Relaxed surfaces of Cs2PbBi6C14 (P-6)

Miller indices refer to the conventional cell with roughly a = 6.5 Å, c = 14.4 Å. A slab's termination, or an adsorbate's site, needn't be the most stable one. Unless it was free, the lattice is the bulk crystal's, which may come from another functional.

A (0001) slab (6 Bi, 14 C, 2 Cs and 1 Pb atoms), relaxed in r2SCAN+rVV10 with the first 4 atoms held:
23
Lattice="6.5309 0 0 -3.2655 5.656 0 0 0 27.5157" pbc="T T F"
Bi 3.472 0 13.756
Bi 1.529 2.649 13.756
Bi -1.736 3.007 13.756
Pb 0 0 15.324
C 1.401 0.27 8.18
C 2.8 0.539 8.193
C 5.597 1.078 8.18
C 0.467 1.348 8.18
C 3.265 1.885 8.195
C 4.664 2.155 8.193
C 0.933 2.694 8.193
C 2.332 2.962 8.193
C -1.399 3.501 8.193
C 0 3.771 8.194
C 2.799 4.308 8.18
C -2.331 4.578 8.18
C 0.466 5.117 8.193
C 1.865 5.386 8.18
Cs 0 0 11.326
Bi 3.537 0 16.853
Bi 1.497 2.593 16.853
Bi -1.768 3.063 16.853
Cs 0 0 19.2

A (10-11) slab (18 Bi, 42 C, 6 Cs and 3 Pb atoms), relaxed in r2SCAN+rVV10 with the first 30 atoms held:
69
Lattice="6.5309 0 0 3.2655 15.3483 0 0 0 31.8947" pbc="T T F"
C 3.732 11.677 12.938
Cs 3.265 8.268 13.038
C 8.861 11.577 13.189
Bi 4.795 2.114 13.448
C 6.066 11.379 13.69
Bi 1.529 1.982 13.78
C 4.668 11.279 13.941
C 8.394 11.08 14.443
Bi 4.795 5.029 14.603
C 6.996 10.981 14.694
Bi 1.529 4.897 14.936
C 4.201 10.782 15.195
Cs 3.265 14.092 15.346
C 2.799 10.682 15.447
C 6.531 10.485 15.945
Bi 3.472 1.006 16.244
C 5.133 10.385 16.196
C 2.333 10.187 16.697
Pb 6.531 2.463 16.821
C 7.464 10.089 16.945
Bi 3.472 3.921 17.399
C 4.663 9.89 17.446
C 3.265 9.79 17.697
C 6.998 9.593 18.195
Cs 6.531 6.183 18.296
C 5.596 9.493 18.447
Bi 1.53 0.03 18.706
C 2.8 9.294 18.948
Bi 8.06 15.246 19.038
C 7.933 9.195 19.199
Cs 1.775 0.806 7.741
Bi 1.356 4.667 8.158
Bi 4.447 4.005 8.574
C 9.265 14.211 8.955
Bi 7.606 7.399 9.226
C 8.051 14.033 9.165
C 5.182 13.807 9.483
Bi 4.568 6.794 9.578
C 3.825 13.658 9.712
C 7.441 13.315 10.2
C 6.046 13.183 10.392
Bi 6.862 3.167 10.789
C 3.282 12.896 10.84
C 8.41 12.748 11.071
C 5.596 12.463 11.535
Pb 3.292 4.336 11.58
C 4.201 12.323 11.754
Bi 6.703 6 11.921
C 7.932 12.067 12.235
C 6.533 11.95 12.475
C 5.126 8.984 19.694
C 3.728 8.88 19.938
Bi 0.944 2.737 20.174
C 7.463 8.658 20.439
Bi 3.575 4.143 20.504
C 6.067 8.555 20.68
Cs 6.67 11.898 20.953
C 3.254 8.328 21.173
Bi 3.441 14.076 21.248
C 1.85 8.208 21.421
Pb 4.084 1.309 21.709
C 5.619 7.99 21.913
C 4.22 7.897 22.119
C 7.832 7.619 22.653
Bi 0.616 1.221 22.798
C 6.475 7.494 22.911
C 3.622 7.349 23.268
C 2.403 7.221 23.456
Cs 5.683 4.799 23.931

A (10-11) slab (24 Bi, 56 C, 8 Cs and 4 Pb atoms), relaxed in r2SCAN+rVV10 with the first 28 atoms held:
92
Lattice="6.5309 0 0 3.2655 15.3483 0 0 0 37.1526" pbc="T T F"
Cs 3.265 14.092 15.346
C 2.799 10.682 15.447
C 6.531 10.485 15.945
Bi 3.472 1.006 16.244
C 5.133 10.385 16.196
C 2.333 10.187 16.697
Pb 6.531 2.463 16.821
C 7.464 10.089 16.945
Bi 3.472 3.921 17.399
C 4.663 9.89 17.446
C 3.265 9.79 17.697
C 6.998 9.593 18.195
Cs 6.531 6.183 18.296
C 5.596 9.493 18.447
Bi 1.53 0.03 18.706
C 2.8 9.294 18.948
Bi 8.06 15.246 19.038
C 7.933 9.195 19.199
C 5.129 8.996 19.701
Bi 1.53 2.945 19.861
C 3.731 8.897 19.952
Bi 4.795 2.813 20.194
C 7.466 8.698 20.453
Cs 6.531 12.007 20.604
C 6.064 8.598 20.705
C 3.265 8.401 21.203
C 1.867 8.301 21.454
Bi 3.472 14.27 21.502
Cs 1.776 0.957 7.626
Bi 1.255 4.733 7.949
Bi 4.269 4.039 8.441
Bi 7.584 7.412 9.169
Bi 4.55 6.834 9.411
C 9.267 15.087 9.54
C 8.052 14.892 9.735
C 5.182 14.62 10.018
C 3.826 14.434 10.217
C 7.443 14.018 10.645
Bi 6.904 3.191 10.667
C 6.047 13.863 10.818
C 3.284 13.497 11.205
Pb 3.284 4.318 11.436
C 8.411 13.312 11.406
Bi 6.574 6.005 11.772
C 5.597 12.96 11.824
C 4.203 12.779 12.012
C 7.934 12.443 12.441
C 6.535 12.292 12.659
Cs 3.213 8.258 12.931
C 3.734 11.935 13.069
Bi 4.849 2.209 13.297
C 8.862 11.794 13.295
Bi 1.633 2.047 13.752
C 6.068 11.54 13.772
C 4.666 11.385 13.99
C 8.394 11.134 14.471
Bi 4.969 4.918 14.699
C 6.996 11.032 14.719
Bi 1.664 4.879 14.859
C 4.2 10.789 15.201
Pb 3.162 0.411 21.874
C 5.596 8.093 21.946
C 4.198 7.991 22.19
C 7.929 7.776 22.685
Bi 6.817 1.651 22.823
C 6.532 7.666 22.927
C 3.732 7.44 23.414
C 2.33 7.326 23.656
Bi 8.493 12.109 23.816
C 6.064 7.082 24.133
Cs 3.554 3.382 24.323
Bi 4.998 12.337 24.266
C 4.666 6.961 24.368
C 1.86 6.71 24.849
C 6.992 6.574 25.076
Bi 7.731 14.801 25.196
C 4.198 6.301 25.547
C 2.8 6.175 25.781
Bi 0.317 1.189 25.937
C 6.52 5.865 26.227
Bi 6.938 10.861 26.195
C 5.116 5.714 26.458
C 2.352 5.422 26.912
Pb 4.359 13.732 26.937
Cs 3.646 9.15 27.034
C 7.486 5.292 27.098
C 4.572 4.929 27.577
C 3.213 4.752 27.8
Bi 7.482 13.307 27.845
C 6.872 4.568 28.124
C 5.661 4.367 28.324
Cs 3.484 1.908 28.735

A (11-23) slab (24 Bi, 56 C, 8 Cs and 4 Pb atoms), relaxed in r2SCAN+rVV10 with the first 33 atoms held:
92
Lattice="11.3119 0 0 5.656 17.3075 0 0 0 26.958" pbc="T T F"
C 8.617 12.29 11.459
C 12.391 12.292 11.457
C 6.196 12.026 11.845
C 9.962 12.027 11.843
Bi 11.312 5.209 11.94
C 7.541 11.762 12.228
C 15.083 11.762 12.228
C 5.116 11.499 12.611
C 12.661 11.498 12.613
Bi 5.656 0.775 12.857
Bi 3.007 4.46 13.031
Bi 8.305 4.46 13.03
C 10.233 11.233 12.999
C 14.007 11.234 12.997
Cs 5.656 7.332 13.147
C 7.811 10.971 13.38
C 11.582 10.969 13.384
Pb 11.312 2.185 13.574
C 5.386 10.708 13.764
C 9.157 10.705 13.768
Bi 2.649 0.026 13.947
Bi 8.663 0.026 13.948
Cs 11.312 14.345 14.001
C 6.735 10.444 14.149
C 14.273 10.442 14.151
C 4.306 10.178 14.535
C 11.852 10.177 14.537
Bi 5.656 3.36 14.632
C 9.427 9.914 14.92
C 13.197 9.914 14.92
C 7.006 9.65 15.305
C 10.772 9.651 15.304
Bi 5.656 16.234 15.549
Cs 10.705 16.804 8.211
Bi 5.661 5.979 8.341
Bi 3.41 3.919 8.397
Bi 7.899 3.907 8.401
C 5.671 14.572 8.652
C 8.46 14.643 8.721
Pb 11.306 4.806 8.812
C 6.981 14.288 8.949
C 14.36 14.385 8.998
C 15.725 14.09 9.214
C 11.841 14.188 9.302
C 9.261 13.83 9.584
C 13.219 13.829 9.644
C 10.753 13.565 9.943
C 7.021 13.298 10.005
Bi 11.307 2.034 10.175
C 4.593 13.13 10.326
Bi 2.652 6.058 10.381
Bi 8.652 6.053 10.379
Cs 11.287 9.214 10.361
C 8.339 13.063 10.369
Pb 5.654 3.884 10.706
C 5.923 12.795 10.69
C 13.471 12.882 10.722
C 11.02 12.614 11.06
C 14.819 12.591 11.076
Bi 2.91 1.894 11.362
Bi 8.393 1.889 11.362
Cs 5.751 15.892 11.582
C 4.594 9.315 15.678
C 8.347 9.404 15.659
Bi 2.898 2.274 15.949
Cs 11.235 5.26 15.888
Bi 8.416 2.27 15.952
C 13.465 9.046 16.044
C 5.957 9.018 16.07
C 3.501 8.727 16.392
C 11.047 8.83 16.416
Pb 11.308 17.295 16.421
C 8.628 8.584 16.728
C 12.376 8.485 16.773
Bi 8.949 15.1 17.043
C 9.944 8.321 17.082
Cs 5.646 12.339 17.086
Bi 13.666 15.109 17.061
C 6.224 8.048 17.165
Bi 11.314 1.168 17.459
C 3.752 7.763 17.455
C 7.712 7.796 17.509
C 5.133 7.407 17.791
C 12.554 7.518 17.879
C 2.603 7.207 18.093
C 9.987 7.331 18.137
Bi 2.879 0.355 18.445
C 8.511 6.971 18.36
Bi 8.446 0.367 18.452
C 11.293 7.042 18.452
Cs 6.265 4.85 18.991
Bi 11.299 15.394 19.003

A (10-12) slab (18 Bi, 42 C, 6 Cs and 3 Pb atoms), relaxed in r2SCAN+rVV10 with the first 27 atoms held:
69
Lattice="6.5309 0 0 0 18.2082 0 0 0 30.4381" pbc="T T F"
Bi 0.206 0.848 12.622
C 5.596 11.851 12.75
C 2.8 11.516 13.173
C 1.402 11.349 13.384
Pb 3.265 2.077 13.596
C 5.129 11.013 13.808
C 3.731 10.845 14.019
C 0.935 10.51 14.442
Bi 0.206 3.305 14.57
C 6.064 10.342 14.653
Bi 4.795 17.41 14.698
Bi 1.529 17.188 14.978
C 3.265 10.009 15.073
C 1.867 9.842 15.285
Cs 0 13.635 15.542
C 5.598 9.506 15.708
C 4.198 9.341 15.916
Cs 3.265 5.212 16.082
C 1.398 9.006 16.339
Bi 4.795 1.659 16.646
C 0 8.838 16.551
Bi 1.529 1.437 16.926
C 3.732 8.505 16.97
Bi 3.472 15.542 17.054
C 2.33 8.337 17.182
C 6.066 8.002 17.605
C 4.668 7.835 17.816
Bi 3.246 4.566 8.27
Cs 4.152 17.207 9.599
Pb 0.416 5.283 9.673
C 1.799 14.864 9.853
Bi 1.54 2.41 9.972
C 0.583 14.644 10.002
Bi 3.188 6.942 10.127
C 4.249 14.346 10.255
Bi 4.531 2.85 10.495
C 2.892 14.156 10.456
C 6.507 13.71 10.852
C 5.11 13.533 11.001
Cs 6.369 9.075 11.184
C 2.349 13.172 11.397
C 0.944 12.975 11.586
C 4.659 12.575 11.958
C 3.266 12.407 12.16
Bi 4.522 5.258 12.398
Bi 1.483 5.752 12.596
C 0.468 12.041 12.565
Pb 6.412 16.896 17.867
C 1.865 7.452 18.196
C 0.467 7.267 18.386
C 4.2 6.913 18.797
C 2.799 6.716 18.977
Bi 0.952 14.022 19.059
Bi 4.396 13.235 19.196
C 0 6.302 19.331
Bi 3.345 17.634 19.283
C 5.138 6.116 19.516
Cs 1.116 10.265 19.795
C 2.324 5.692 19.86
C 0.919 5.477 20.027
C 4.689 5.071 20.377
C 3.292 4.887 20.516
C 0.376 4.409 20.872
C 5.552 4.191 21.043
Bi 1.351 16.071 21.152
C 2.684 3.886 21.281
Bi 4.345 15.347 21.268
C 1.47 3.654 21.421
Cs 5.881 1.322 21.632

A (10-12) slab (30 Bi, 70 C, 10 Cs and 5 Pb atoms), relaxed in r2SCAN+rVV10 with the first 27 atoms held:
115
Lattice="6.5309 0 0 0 18.2082 0 0 0 39.3022" pbc="T T F"
Bi 3.472 15.542 17.054
C 2.33 8.337 17.182
C 6.066 8.002 17.605
C 4.668 7.835 17.816
Pb 0 16.771 18.028
C 1.863 7.499 18.24
C 0.465 7.332 18.451
C 4.201 6.996 18.874
Bi 3.472 17.999 19.002
C 2.799 6.828 19.085
Bi 1.53 13.897 19.13
Bi 4.795 13.674 19.41
C 0 6.496 19.505
C 5.133 6.328 19.717
Cs 3.265 10.121 19.974
C 2.333 5.993 20.14
C 0.933 5.827 20.348
Cs 0 1.698 20.514
C 4.663 5.492 20.771
C 3.265 5.324 20.983
Bi 1.53 16.354 21.078
C 0.467 4.991 21.402
Bi 4.795 16.132 21.358
Bi 0.206 12.028 21.486
C 5.596 4.823 21.614
C 2.8 4.488 22.037
C 1.402 4.321 22.248
Bi 3.139 5.398 8.121
Bi 1.348 3.368 9.603
Pb 0.207 6.244 9.684
Bi 2.981 7.895 9.823
Cs 3.759 18.006 10.132
Bi 4.19 3.801 10.514
Cs 6.138 9.817 11.02
C 1.779 15.89 11.123
C 0.562 15.654 11.232
C 4.231 15.317 11.415
C 2.877 15.062 11.534
C 6.491 14.517 11.782
C 5.094 14.322 11.897
C 2.336 13.845 12.148
Bi 0.062 1.539 12.211
Bi 3.924 6.318 12.245
C 0.932 13.592 12.257
C 4.646 13.136 12.554
Bi 0.898 6.461 12.709
C 3.253 12.913 12.698
C 0.46 12.429 12.952
C 5.587 12.23 13.129
Pb 2.747 2.291 13.546
C 2.788 11.804 13.467
C 1.393 11.581 13.616
C 5.122 11.19 13.987
Bi 0.071 3.885 14.104
C 3.721 10.996 14.169
Bi 5.39 17.789 14.39
C 0.926 10.596 14.533
C 6.057 10.413 14.729
Bi 2.021 17.398 14.812
C 3.258 10.05 15.122
C 1.862 9.87 15.321
Cs 0.058 13.909 15.63
C 5.594 9.515 15.725
C 4.195 9.346 15.929
Cs 3.38 5.246 16.017
C 1.395 9.005 16.345
C 6.529 8.834 16.552
Bi 1.958 1.53 16.657
Bi 5.308 1.523 16.686
C 3.731 8.502 16.971
C 5.13 4.016 22.69
C 3.732 3.843 22.897
Pb 2.934 12.81 23.242
C 0.936 3.52 23.327
Cs 0.105 7.352 23.321
Bi 0.065 14.399 23.389
C 6.066 3.362 23.545
C 3.268 3.016 23.954
C 1.87 2.852 24.165
Bi 5.333 10.655 24.275
C 5.6 2.515 24.584
Bi 2.187 10.058 24.619
C 4.201 2.337 24.782
Cs 3.243 16.177 24.899
C 1.401 1.992 25.193
C 0.003 1.814 25.395
C 3.736 1.447 25.788
Bi 3.56 7.296 25.907
C 2.337 1.267 25.984
Bi 5.735 13.001 26.074
C 6.068 0.878 26.36
Bi 2.246 12.399 26.448
C 4.667 0.697 26.559
C 1.868 0.301 26.921
Bi 0.491 5.916 26.876
Pb 6.179 8.967 26.978
C 0.469 0.083 27.078
C 4.201 17.909 27.465
Bi 4.253 4.697 27.565
C 2.799 17.704 27.636
C 0.001 17.231 27.915
C 5.139 17.028 28.082
C 2.323 16.578 28.387
Bi 3.215 8.733 28.481
C 0.919 16.332 28.515
C 4.69 15.883 28.807
C 3.294 15.69 28.929
Cs 1.079 2.798 29.036
C 0.376 15.157 29.209
C 5.55 14.91 29.341
Bi 0.756 6.906 29.649
C 2.682 14.598 29.554
C 1.469 14.341 29.663
Cs 5.804 11.96 29.885
Bi 3.82 6.219 30.101

A (20-23) slab (30 Bi, 70 C, 10 Cs and 5 Pb atoms), relaxed in r2SCAN+rVV10 with the first 48 atoms held:
115
Lattice="6.5309 0 0 3.2655 33.1998 0 0 0 30.4996" pbc="T T F"
C 2.333 13.777 12.705
C 7.464 13.641 12.933
Bi 1.53 3.43 13.079
C 5.129 30.171 13.051
Bi 6.737 19.939 13.233
C 3.731 30.033 13.283
Bi 4.795 3.248 13.387
C 4.663 13.365 13.397
Cs 6.531 9.571 13.649
C 3.265 13.227 13.629
C 7.466 29.758 13.747
Pb 3.265 21.286 14.034
C 6.064 29.619 13.979
C 6.998 12.954 14.09
C 5.596 12.815 14.322
C 3.265 29.346 14.44
Cs 6.531 33.002 14.42
Bi 1.53 6.126 14.682
C 8.398 29.208 14.672
C 2.8 12.54 14.786
Bi 6.737 22.634 14.836
Bi 4.795 5.943 14.989
C 1.402 12.402 15.017
C 5.598 28.932 15.135
C 4.198 28.796 15.364
C 5.129 12.126 15.482
Bi 4.795 18.585 15.51
Bi 0.206 1.893 15.664
C 3.731 11.988 15.714
Bi 8.06 18.402 15.817
C 7.929 28.52 15.828
Cs 3.265 24.726 16.08
C 6.531 28.382 16.06
C 7.466 11.712 16.177
C 6.064 11.574 16.41
Pb 3.265 3.241 16.465
C 3.732 28.108 16.521
C 8.861 27.97 16.753
C 3.265 11.3 16.87
Cs 6.531 14.956 16.851
C 1.867 11.162 17.102
Bi 4.795 21.28 17.113
C 6.066 27.694 17.217
Bi 6.737 4.589 17.267
Bi 8.06 21.098 17.42
C 4.668 27.557 17.448
C 5.598 10.887 17.566
C 4.198 10.751 17.795
Bi 3.243 23.071 8.408
Cs 0.65 3.118 8.758
C 5.063 0.79 9.072
C 3.848 0.571 9.229
C 0.98 0.288 9.49
C 6.156 0.081 9.679
Pb 6.958 23.979 9.711
Bi 3.213 25.656 9.961
C 6.505 32.835 10.073
C 5.108 32.665 10.226
Bi 8.085 21.163 10.368
C 8.879 32.287 10.609
Bi 3.72 4.995 10.811
Cs 4.007 17.65 10.807
Bi 4.532 21.654 10.837
Cs 6.391 27.935 10.807
C 7.474 32.088 10.795
C 1.792 15.126 10.853
C 7.106 14.965 11.044
C 4.658 31.7 11.177
C 4.239 14.747 11.366
C 3.265 31.527 11.378
Pb 0.797 6.12 11.558
C 2.88 14.562 11.59
C 7 31.157 11.776
C 5.598 30.984 11.976
C 6.499 14.234 12.071
Bi 3.563 7.481 12.273
C 5.104 14.106 12.264
Bi 4.498 24.282 12.424
C 9.33 30.659 12.414
Bi 7.974 24.771 12.577
C 7.934 30.5 12.626
C 8.392 27.24 17.883
Bi 4.753 0.651 17.975
C 6.996 27.086 18.1
Bi 1.631 0.243 18.228
C 1.428 10.405 18.226
C 6.565 10.286 18.423
Bi 3.433 16.924 18.415
C 4.198 26.784 18.552
C 2.795 26.616 18.758
C 3.652 9.952 18.901
Pb 6.521 18.62 18.904
C 2.294 9.742 19.111
Cs 9.339 30.205 19.147
C 6.529 26.258 19.167
C 5.954 9.556 19.446
C 5.136 26.098 19.377
Bi 4.972 3.206 19.491
Cs 2.762 6.8 19.577
C 4.739 9.391 19.641
Bi 1.509 2.672 19.816
C 8.851 25.729 19.779
Bi 3.562 19.551 19.924
C 7.446 25.539 19.974
C 4.685 25.191 20.381
Bi 7.788 15.737 20.468
C 3.289 25.028 20.544
Bi 4.29 15.305 20.958
C 6.903 24.605 20.965
C 5.548 24.42 21.169
C 2.68 24.146 21.446
C 7.997 23.94 21.619
Bi 7.563 18.297 21.922
Cs 5.776 21.769 22.414
Bi 4.452 17.842 22.455

A (20-23) slab (30 Bi, 70 C, 10 Cs and 5 Pb atoms), relaxed in r2SCAN+rVV10 with the first 48 atoms held:
115
Lattice="6.5309 0 0 3.2655 33.1998 0 0 0 30.1628" pbc="T T F"
Cs 6.531 14.956 12.635
C 3.265 11.3 12.655
C 1.867 11.162 12.887
Bi 4.795 21.28 12.897
C 6.066 27.694 13.001
Bi 6.737 4.589 13.051
Bi 8.06 21.098 13.205
C 4.668 27.557 13.233
C 5.598 10.887 13.351
C 4.198 10.751 13.58
Bi 4.795 0.54 13.725
C 8.394 27.28 13.698
Bi 3.472 17.048 13.88
C 6.996 27.143 13.929
Bi 1.529 0.357 14.033
C 1.398 10.475 14.043
Cs 3.265 6.681 14.295
C 6.531 10.337 14.275
C 4.201 26.867 14.393
C 2.799 26.729 14.625
C 3.732 10.063 14.736
Pb 6.531 18.396 14.681
C 2.33 9.925 14.968
C 6.531 26.455 15.086
Cs 3.265 30.111 15.066
Bi 4.795 3.235 15.328
C 5.133 26.317 15.318
C 6.066 9.649 15.432
Bi 3.472 19.743 15.482
Bi 1.529 3.052 15.635
C 4.668 9.511 15.664
C 8.864 26.041 15.782
C 7.464 25.905 16.01
C 1.863 9.235 16.128
Bi 8.061 15.694 16.156
Bi 6.737 32.203 16.31
C 6.996 9.097 16.36
Bi 4.795 15.512 16.464
C 4.663 25.629 16.474
Cs 6.531 21.835 16.726
C 3.265 25.491 16.706
C 4.201 8.822 16.824
Pb 6.531 0.351 17.111
C 2.799 8.683 17.056
C 6.998 25.218 17.167
C 5.596 25.079 17.399
C 6.531 8.41 17.516
Cs 3.265 12.066 17.497
Cs 5.956 10.55 7.525
Bi 2.777 7.826 8.269
C 2.261 13.265 8.411
C 7.571 13.221 8.624
C 4.724 12.998 8.947
Bi 5.183 4.206 9.224
C 3.364 12.916 9.228
Cs 3.868 0.223 9.403
Bi 1.561 5.337 9.702
C 5.063 31.017 9.656
C 6.978 12.734 9.803
C 3.848 30.8 9.813
C 5.574 12.623 10.005
C 7.512 30.53 10.08
C 6.156 30.312 10.263
Bi 4.692 6.97 10.443
Bi 6.838 21.616 10.418
C 2.82 12.396 10.493
Bi 1.082 8.158 10.72
C 1.416 12.29 10.749
C 3.24 29.865 10.656
C 8.374 29.701 10.815
Bi 0.382 2.254 11.186
C 5.129 12.046 11.234
Bi 7.88 18.854 11.22
C 5.615 29.31 11.186
Bi 4.44 18.676 11.422
C 4.21 29.114 11.375
C 3.735 11.928 11.468
Cs 2.95 24.678 11.769
C 7.925 28.742 11.77
Pb 3.265 3.579 11.854
C 7.47 11.678 11.953
C 6.532 28.556 11.961
C 6.068 11.547 12.183
C 3.736 28.202 12.374
C 8.864 28.047 12.588
C 5.138 8.241 17.725
Bi 7.499 18.545 17.919
C 2.789 24.806 17.865
Bi 4.527 18.124 18.015
Bi 3.533 1.341 18.125
C 7.916 24.677 18.104
C 2.322 7.912 18.16
Bi 6.594 13.961 18.341
C 0.917 7.756 18.38
C 5.154 24.389 18.565
Bi 7.356 29.591 18.572
Bi 3.758 28.584 18.728
C 4.69 7.412 18.796
C 3.755 24.276 18.764
C 3.293 7.265 18.975
Pb 2.026 16.076 19.311
C 7.371 24 19.295
C 6.907 6.889 19.431
C 6.01 23.846 19.546
C 5.55 6.688 19.637
C 2.684 6.457 19.94
C 3.159 23.659 19.877
C 1.469 6.269 20.122
C 8.469 23.563 20.077
Bi 7.312 32.227 20.197
Bi 3.633 33.052 20.226
Cs 5.962 3.771 20.291
Bi 8.449 28.471 21.12
Pb 4.495 30.3 21.179
Cs 5.097 25.862 21.576

A (11-23) slab (24 Bi, 56 C, 8 Cs and 4 Pb atoms), relaxed in r2SCAN+rVV10 with the first 32 atoms held:
92
Lattice="11.3119 0 0 5.656 17.3075 0 0 0 27.1516" pbc="T T F"
C 8.617 12.29 11.653
C 12.391 12.292 11.651
C 6.196 12.026 12.038
C 9.962 12.027 12.037
Bi 11.312 5.209 12.133
C 7.541 11.762 12.422
C 15.083 11.762 12.422
C 5.116 11.499 12.805
C 12.661 11.498 12.807
Bi 5.656 0.775 13.05
Bi 3.007 4.46 13.224
Bi 8.305 4.46 13.224
C 10.233 11.233 13.193
C 14.007 11.234 13.191
Cs 5.656 7.332 13.341
C 7.811 10.971 13.574
C 11.582 10.969 13.578
Pb 11.312 2.185 13.768
C 5.386 10.708 13.958
C 9.157 10.705 13.961
Bi 2.649 0.026 14.141
Bi 8.663 0.026 14.141
Cs 11.312 14.345 14.195
C 6.735 10.444 14.343
C 14.273 10.442 14.345
C 4.306 10.178 14.729
C 11.852 10.177 14.73
Bi 5.656 3.36 14.825
C 9.427 9.914 15.114
C 13.197 9.914 15.114
C 7.006 9.65 15.499
C 10.772 9.651 15.497
Cs 12.482 16.816 8.152
Bi 3.484 4.588 8.41
C 7.849 14.655 8.407
Bi 7.933 4.39 8.494
Bi 5.781 6.557 8.693
C 9.036 14.46 8.717
C 5.324 14.666 8.718
Pb 11.499 5.481 8.866
C 6.626 14.231 8.981
C 14.261 14.583 9.31
C 15.587 14.092 9.492
C 11.844 14.174 9.537
C 9.456 13.67 9.798
C 13.184 13.867 9.915
C 6.983 13.368 10.119
C 10.81 13.456 10.183
Bi 11.325 2.743 10.279
Cs 11.324 9.37 10.341
C 4.564 13.128 10.534
C 8.34 13.107 10.509
Pb 5.613 4.018 10.673
Bi 8.643 6.257 10.693
Bi 2.702 6.377 10.684
C 5.911 12.829 10.889
C 13.463 12.878 10.932
C 11.045 12.578 11.286
C 14.808 12.575 11.29
Cs 5.594 16.351 11.272
Bi 2.83 1.953 11.498
Bi 8.26 1.91 11.597
Bi 5.758 16.108 15.475
C 4.584 9.33 15.839
C 8.348 9.363 15.864
Bi 2.897 2.333 16.077
Bi 8.555 2.254 16.229
Cs 11.265 5.261 16.227
C 5.934 9.03 16.202
C 13.48 9.058 16.218
C 3.509 8.711 16.534
C 11.054 8.833 16.639
Pb 5.196 0.073 16.806
Bi 13.805 15.11 16.872
C 8.582 8.48 16.966
C 12.414 8.512 16.985
Bi 8.769 15.013 17.09
C 6.214 7.993 17.177
Cs 5.589 12.328 17.27
C 9.936 8.294 17.368
Bi 11.231 1.003 17.462
C 3.793 7.654 17.476
C 7.557 7.709 17.572
C 5.135 7.214 17.69
C 12.77 7.573 18.057
C 2.744 7.023 18.216
C 10.381 7.509 18.443
Bi 11.387 13.962 18.42
Bi 8.437 0.216 18.518
C 11.561 7.229 18.724
Cs 4.708 4.64 19.113
Bi 9.894 16.274 19.545

A (11-22) slab (24 Bi, 56 C, 8 Cs and 4 Pb atoms), relaxed in r2SCAN+rVV10 with the first 33 atoms held:
92
Lattice="11.3119 0 0 0 15.6918 0 0 0 27.8735" pbc="T T F"
C 1.35 12.779 12.049
C 5.116 12.78 12.047
Bi 3.007 3.065 12.362
Bi 8.305 3.066 12.362
Bi 0 6.467 12.464
C 2.695 12.585 12.472
C 10.233 12.584 12.474
Cs 0 0.13 12.928
C 0.27 12.39 12.899
C 7.811 12.392 12.895
Cs 5.656 8.766 13.29
C 5.386 12.198 13.318
C 9.157 12.196 13.322
Bi 3.007 5.917 13.668
Bi 8.305 5.917 13.667
C 2.961 12.003 13.745
C 6.735 12.004 13.743
Bi 5.656 2.257 14.128
C 0.54 11.808 14.17
C 4.306 11.809 14.169
Pb 0 3.769 14.593
C 1.885 11.615 14.593
C 9.427 11.615 14.593
C 7.006 11.42 15.018
C 10.772 11.421 15.016
Bi 2.649 1.707 15.331
Bi 8.663 1.706 15.332
Bi 5.656 5.108 15.434
C 4.577 11.225 15.444
C 8.351 11.226 15.441
C 2.155 11.033 15.864
C 5.926 11.031 15.868
Cs 5.656 14.463 15.897
Bi 5.653 5.657 7.861
Cs 5.729 1.69 7.971
Bi 10.529 1.677 8.544
C 0.749 0.052 9.252
Bi 3.026 4.441 9.342
Bi 8.315 4.626 9.314
C 3.539 0.111 9.366
C 2.088 15.323 9.476
C 9.586 15.491 9.518
Bi 5.616 8.061 9.556
C 10.894 14.949 9.71
C 7.001 15.269 9.776
C 4.383 14.808 9.986
C 8.375 14.861 10.047
C 2.159 14.093 10.231
Cs 0.047 10.135 10.349
C 5.893 14.551 10.312
C 11.055 13.827 10.546
C 3.486 13.832 10.578
Bi 2.729 7.107 10.685
Bi 8.547 7.224 10.793
C 1.081 13.481 10.866
C 8.619 13.773 10.989
Pb 0.013 3.666 11.071
Pb 5.666 5.177 11.131
C 9.951 13.337 11.291
C 6.162 13.484 11.318
C 3.774 12.998 11.657
C 7.521 13.194 11.708
C 11.059 10.764 16.289
C 3.496 10.878 16.272
Cs 0.066 7.147 16.569
C 1.107 10.542 16.718
C 8.613 10.547 16.69
Bi 2.815 4.279 16.893
Bi 8.498 4.301 16.877
C 9.962 10.312 17.102
C 6.198 10.417 17.099
Bi 11.255 0.563 17.174
C 7.522 10.089 17.482
C 3.78 10.278 17.481
Pb 5.661 2.3 17.619
C 5.098 10.046 17.853
C 1.381 9.808 17.993
Bi 2.892 0.073 18.342
C 2.861 9.581 18.344
C 10.208 9.586 18.356
Bi 8.367 0.144 18.45
Bi 11.307 3.23 18.568
C 7.691 9.254 18.673
C 0.288 9.38 18.765
C 5.154 9.119 18.939
C 9.041 9.081 19.004
C 3.663 8.782 19.214
C 6.437 8.718 19.28
Cs 0.101 12.595 19.392
Bi 8.301 2.824 19.647
Bi 2.951 2.681 19.653
Cs 4.95 6.208 20.235
